Relaxed structures: Pm-3m NdZn(110) on P-3m1 SrMg2N2(10-11)

4 cells of NdZn(110) on 3 of SrMg2N2(10-11), with [1-1-2] along [1-10-1]; the film is strained by +4.6% and −3.3% in the plane and +0.3% along its normal. The learned potential PET-MAD placed the film on the substrate, for up to three pairs of terminations. DFT then relaxed up to 6 Å on each side of the interface, with the rest of the substrate held and the rest of the film rigid, and the same atoms of each slab alone.

The interface (42 Mg, 42 N, 20 Nd, 21 Sr and 20 Zn atoms), relaxed in r2SCAN+rVV10:
145
Lattice="-5.404 -7.0607 0 5.404 -7.0607 0 0 0 44.8" pbc="T T F"
Mg -0.004 -11.346 6.809
Mg -1.805 -4.285 6.809
Mg 1.798 -4.285 6.809
N -1.804 -10.405 7.316
N 1.799 -10.405 7.316
Sr -3.6 -8.206 7.271
Sr 0.003 -8.206 7.271
Sr 3.605 -8.206 7.271
N -0.002 -3.344 7.316
N -0.002 -13.306 7.72
N -1.803 -6.245 7.72
N 1.799 -6.245 7.72
Mg -3.606 -5.318 8.4
Mg -0.003 -5.318 8.4
Mg 3.599 -5.318 8.4
Mg -1.802 -9.897 9.395
Mg 1.8 -9.897 9.395
Mg -0.001 -2.837 9.395
N -3.603 -8.95 10.085
N -0.001 -8.95 10.085
N 3.602 -8.95 10.085
Sr 0 -13.992 10.275
Sr -1.802 -6.932 10.275
Sr 1.801 -6.932 10.275
N -3.603 -4.833 10.454
N 0 -4.833 10.454
N 3.602 -4.833 10.454
Mg -0.001 -10.938 11.093
Mg -1.802 -3.877 11.093
Mg 1.8 -3.877 11.093
Mg -3.603 -8.533 12.227
Mg 0 -8.533 12.227
Mg 3.603 -8.533 12.227
N -1.801 -7.57 12.912
N 1.801 -7.57 12.912
N 0 -0.509 12.912
Sr -3.603 -5.515 13.059
Sr 0 -5.515 13.059
Sr 3.603 -5.515 13.059
N 0 -10.52 13.206
N -1.801 -3.459 13.206
N 1.801 -3.459 13.206
Mg -1.801 -9.557 13.891
Mg 1.801 -9.557 13.891
Mg 0 -2.497 13.891
Mg -1.801 -7.154 15.026
Mg 1.801 -7.154 15.026
Mg 0 -0.094 15.026
N -3.603 -6.191 15.711
N 0 -6.191 15.711
N 3.603 -6.191 15.711
Sr 0 -11.197 15.858
Sr -1.801 -4.136 15.858
Sr 1.801 -4.136 15.858
N -1.801 -9.142 16.005
N 1.801 -9.142 16.005
N 0 -2.081 16.005
Mg -3.603 -8.178 16.69
Mg 0 -8.178 16.69
Mg 3.603 -8.178 16.69
Mg -3.603 -5.776 17.825
Mg 0 -5.776 17.825
Mg 3.603 -5.776 17.825
N 0 -11.873 18.51
N -1.801 -4.812 18.51
N 1.801 -4.812 18.51
Sr -1.801 -9.818 18.657
Sr 1.801 -9.818 18.657
Sr 0 -2.757 18.657
N -3.603 -7.763 18.804
N 0 -7.763 18.804
N 3.603 -7.763 18.804
Mg 0 -13.861 19.489
Mg -1.801 -6.8 19.489
Mg 1.801 -6.8 19.489
Mg -0.039 -11.441 20.612
Mg -1.762 -4.379 20.608
Mg 1.8 -4.417 20.662
N 1.811 -10.455 21.198
N -1.802 -10.528 21.326
N -0.012 -3.449 21.343
Sr -3.607 -8.49 21.449
Sr -0.017 -8.389 21.452
Sr 3.62 -8.377 21.458
N -0.029 -13.464 21.599
N -1.774 -6.396 21.593
N 1.804 -6.383 21.683
Mg -3.599 -5.458 22.131
Mg -0.008 -5.428 22.368
Mg 3.608 -5.435 22.367
Mg 1.789 -10.04 23.236
Mg -1.781 -10.062 23.421
Mg -0.027 -2.981 23.448
N -3.604 -9.118 23.935
N -0.012 -9.09 24.056
N -3.649 -4.982 24.073
N 3.616 -9.127 24.257
Sr -1.892 -7.128 24.297
Sr -5.221 -7.009 24.342
Sr 1.746 -7.16 24.52
N -0.09 -4.953 24.584
N 3.697 -4.912 24.633
Mg -2.039 -4.132 24.884
Mg 0.232 -11.031 24.956
Mg 1.791 -3.862 25.14
Nd -1.295 -1.919 26.765
Nd -0.437 -5.287 27.149
Nd 3.924 -5.318 27.129
Nd -0.792 -9.003 27.158
Zn 1.896 -10.964 27.434
Zn -3.29 -6.908 27.619
Zn 1.802 -7.299 27.709
Zn 1.804 -3.356 27.775
Zn -1.756 -10.441 29.731
Zn -1.643 -7.232 29.709
Zn 3.643 -7.213 29.725
Zn -1.66 -3.612 29.655
Nd 1 -12.399 29.975
Nd 1.177 -8.984 30.037
Nd 0.967 -1.72 29.971
Nd 1.158 -5.359 30.095
Zn 1.239 -10.657 32.5
Nd -1.463 -8.892 32.5
Nd 3.941 -8.892 32.5
Zn -4.165 -7.127 32.5
Zn 1.239 -7.127 32.5
Nd -1.463 -5.362 32.5
Nd 3.941 -5.362 32.5
Zn 1.239 -3.596 32.5
Nd 1.238 -12.427 35.11
Nd 1.238 -8.896 35.11
Nd 1.238 -5.366 35.11
Nd 1.238 -1.836 35.11
Zn -1.459 -10.655 35.272
Zn -1.46 -7.125 35.272
Zn 3.945 -7.125 35.272
Zn -1.46 -3.595 35.272
Zn 1.232 -10.653 37.728
Zn -4.172 -7.123 37.728
Zn 1.232 -7.123 37.728
Zn 1.232 -3.593 37.728
Nd -1.466 -8.886 37.858
Nd 3.938 -8.886 37.858
Nd -1.466 -5.356 37.858
Nd 3.938 -5.356 37.858

The strained slab of Pm-3m NdZn(110) alone (20 Nd and 20 Zn atoms), relaxed in r2SCAN+rVV10:
40
Lattice="-5.404 -7.0607 0 5.404 -7.0607 0 0 0 24" pbc="T T F"
Nd -1.364 -8.989 6.929
Nd -1.364 -5.459 6.929
Nd 4.04 -5.459 6.929
Nd -1.364 -1.929 6.929
Zn 1.338 -10.755 6.968
Zn -4.066 -7.224 6.968
Zn 1.338 -7.224 6.968
Zn 1.338 -3.694 6.968
Zn -1.361 -10.755 9.387
Zn -1.361 -7.224 9.387
Zn 4.043 -7.224 9.387
Zn -1.361 -3.694 9.387
Nd 1.34 -8.99 9.461
Nd -4.064 -5.459 9.461
Nd 1.34 -5.459 9.461
Nd 1.34 -1.929 9.461
Zn 1.339 -10.755 11.998
Nd -1.363 -8.989 11.998
Zn -4.066 -7.224 11.998
Zn 1.339 -7.224 11.998
Nd -1.364 -5.459 11.998
Nd 4.04 -5.459 11.998
Zn 1.339 -3.694 11.998
Nd -1.363 -1.929 11.998
Nd 1.337 -8.994 14.609
Nd -4.067 -5.464 14.609
Nd 1.337 -5.464 14.609
Nd 1.337 -1.933 14.609
Zn -1.36 -10.753 14.771
Zn -1.36 -7.223 14.771
Zn 4.044 -7.223 14.771
Zn -1.36 -3.692 14.771
Zn 1.332 -10.751 17.227
Zn -4.072 -7.221 17.227
Zn 1.332 -7.221 17.227
Zn 1.332 -3.69 17.227
Nd -1.366 -8.984 17.357
Nd -1.366 -5.453 17.357
Nd 4.038 -5.453 17.357
Nd -1.366 -1.923 17.357
